Relaxed structures from a DFT study of the aqueous equilibrium [Fe(H2O)6]³⁺ + NCS⁻ ⇌ [Fe(NCS)(H2O)5]²⁺ + H2O; ligand, in any protonation state: thiocyanate

They can include metastable forms and fragments. Learned potentials proposed many of the starting structures.

A dissolved species (1 C, 1 Fe, 10 H, 1 N, 5 O and 1 S atoms, charge +2, sextet), relaxed in B3LYP-D4 in a continuum of water:
19
pbc="F F F"
Fe -0.11 -0.056 0.015
S -1.933 -3.811 2.134
C -1.315 -2.535 1.419
N -0.85 -1.575 0.881
O 0.702 1.633 -0.986
O -1.517 1.284 0.743
O 1.173 0.489 1.588
O -1.272 -0.249 -1.729
O 1.418 -1.143 -0.883
H 1.575 1.943 -0.693
H 0.737 1.595 -1.957
H -1.936 1.112 1.603
H -1.307 2.233 0.713
H 1.096 1.406 1.906
H 2.122 0.337 1.431
H -0.805 -0.608 -2.503
H -1.719 0.56 -2.034
H 1.739 -1.953 -0.45
H 2.201 -0.66 -1.198

A dissolved species (1 C, 1 Fe, 12 H, 1 N, 6 O and 1 S atoms, charge +2, sextet), relaxed in B3LYP-D4 in a continuum of water:
22
pbc="F F F"
Fe -0.096 -0.012 -0.011
S -4.567 -1.28 0.565
C -3.049 -0.849 0.373
N -1.909 -0.526 0.229
O -0.029 1.359 1.699
O -0.786 1.999 -0.74
O 1.884 0.585 -0.292
O 0.512 -2.028 -0.68
O 0.516 -1.158 1.805
O -0.213 -0.058 -2.216
H 0.341 0.939 2.493
H 0.456 2.192 1.578
H -0.054 2.615 -0.914
H -1.364 2.459 -0.108
H 2.371 0.903 0.488
H 2.477 -0.032 -0.755
H 1.393 -2.325 -0.399
H 0.474 -2.174 -1.64
H 0.189 -2.073 1.811
H 1.482 -1.23 1.899
H 0.648 -0.046 -2.668
H -0.674 0.743 -2.517

A dissolved species (1 C, 1 Fe, 10 H, 1 N, 5 O and 1 S atoms, charge +2, sextet), relaxed in B3LYP-D4 in a continuum of water:
19
pbc="F F F"
Fe -0.088 0.013 -0.055
S -4.71 0.38 -0.695
C -3.143 0.253 -0.476
N -1.963 0.157 -0.313
O 0.011 -2.059 -0.403
O 0.226 2.062 0.296
O 0.387 0.298 -2.056
O -0.247 -0.304 1.992
O 2.013 -0.14 0.234
H 0.57 -2.333 -1.151
H 0.286 -2.605 0.354
H 0.368 2.31 1.226
H 0.949 2.475 -0.208
H -0.205 0.84 -2.605
H 1.298 0.559 -2.277
H 0.511 -0.695 2.459
H -1.049 -0.723 2.35
H 2.36 -1.005 0.511
H 2.427 0.519 0.817

A dissolved species (1 C, 1 Fe, 10 H, 1 N, 5 O and 1 S atoms, charge +2, sextet), relaxed in B3LYP-D4 in a continuum of water:
19
pbc="F F F"
Fe 0.034 -0.04 0.069
S -0.436 1.373 4.501
C -0.264 0.879 3.003
N -0.132 0.506 1.875
O -1.358 1.364 -0.621
O -1.41 -1.543 0.209
O 1.651 1.219 -0.343
O 0.16 -0.568 -1.984
O 1.469 -1.544 0.379
H -1.269 1.681 -1.537
H -1.478 2.158 -0.071
H -2.105 -1.448 0.884
H -1.859 -1.796 -0.616
H 1.819 1.412 -1.282
H 1.689 2.071 0.126
H -0.637 -0.475 -2.532
H 0.521 -1.449 -2.18
H 1.241 -2.44 0.073
H 2.364 -1.36 0.047

A dissolved species (1 C, 1 Fe, 10 H, 1 N, 5 O and 1 S atoms, charge +2, sextet), relaxed in B3LYP-D4 in a continuum of water:
19
pbc="F F F"
Fe 0.071 0.01 -0.038
S 2.969 -3.415 -1.354
C 2.002 -2.238 -0.913
N 1.275 -1.348 -0.58
O -0.995 -0.009 -1.835
O 1.052 0.437 1.754
O 1.137 1.641 -0.828
O -1.347 1.442 0.62
O -1.245 -1.343 0.87
H -1.892 0.367 -1.82
H -1.052 -0.845 -2.329
H 1.576 -0.269 2.17
H 0.524 0.848 2.46
H 0.709 2.129 -1.553
H 1.445 2.309 -0.192
H -2.288 1.195 0.605
H -1.292 2.319 0.203
H -0.873 -2.2 1.14
H -1.777 -1.029 1.622

A dissolved species (1 C, 1 Fe, 10 H, 1 N, 5 O and 1 S atoms, charge +2, sextet), relaxed in B3LYP-D4 in a continuum of water:
19
pbc="F F F"
Fe -0.051 0.077 -0.058
S -3.836 2.295 -1.694
C -2.549 1.55 -1.138
N -1.58 0.989 -0.72
O 1.319 1.15 -1.189
O 0.316 1.402 1.529
O 1.66 -0.957 0.667
O -1.153 -1.162 1.197
O -0.073 -1.425 -1.531
H 1.048 1.506 -2.052
H 0.243 1.026 2.423
H -1.992 -0.837 1.566
H 1.692 -1.916 0.511
H -0.399 -2.295 -1.239
H 1.172 1.864 1.499
H 1.89 -0.825 1.603
H 0.771 -1.592 -1.986
H -0.683 -1.616 1.917
H 2.205 0.767 -1.305

A dissolved species with 12 outer waters (1 C, 1 Fe, 34 H, 1 N, 17 O and 1 S atoms, charge +2, sextet), relaxed in B3LYP-D4 in a continuum of water:
55
pbc="F F F"
Fe -1.105 0.311 0.096
S -5.749 1.141 0.494
C -4.18 0.865 0.349
N -3.014 0.658 0.242
O -1.393 -1.698 -0.207
O -0.653 2.341 0.323
O -1.064 0.578 -1.951
O -0.954 0.063 2.182
O 0.968 -0.051 0.057
H -0.716 -2.295 -0.629
H -1.763 -2.197 0.572
H -0.335 2.549 1.237
H 0.031 2.722 -0.281
H -1.151 1.524 -2.262
H -0.213 0.254 -2.36
H -0.41 -0.727 2.46
H -1.84 -0.086 2.621
H 1.32 -0.925 0.38
H 1.556 0.659 0.432
O 2.384 2.22 -3.466
H 3.349 2.288 -3.518
H 2.133 2.701 -2.643
O 1.379 -0.19 -2.722
H 1.814 0.638 -3.05
H 1.522 -0.194 -1.752
O 1.409 -2.751 -3.609
H 1.442 -1.783 -3.403
H 0.792 -2.833 -4.353
O -1.065 3.115 -2.783
H -1.023 3.188 -3.75
H -0.176 3.365 -2.473
O 0.255 -2.216 2.91
H 0.943 -2.413 2.226
H 0.679 -2.32 3.775
O 1.861 -2.479 0.767
H 2.81 -2.669 0.721
H 1.428 -2.981 0.03
O 0.411 2.393 2.816
H -0.065 1.539 2.916
H 0.185 2.936 3.586
O 1.467 3.351 -1.105
H 1.576 4.309 -1.002
H 2.002 2.946 -0.378
O 0.363 -3.452 -1.236
H 0.016 -4.357 -1.25
H 0.719 -3.27 -2.149
O -3.274 -0.691 3.269
H -3.248 -0.776 4.234
H -3.101 -1.598 2.927
O 2.454 1.968 1.034
H 1.908 2.209 1.818
H 3.356 1.818 1.356
O -2.224 -2.935 2.028
H -2.476 -3.871 2.01
H -1.339 -2.891 2.462
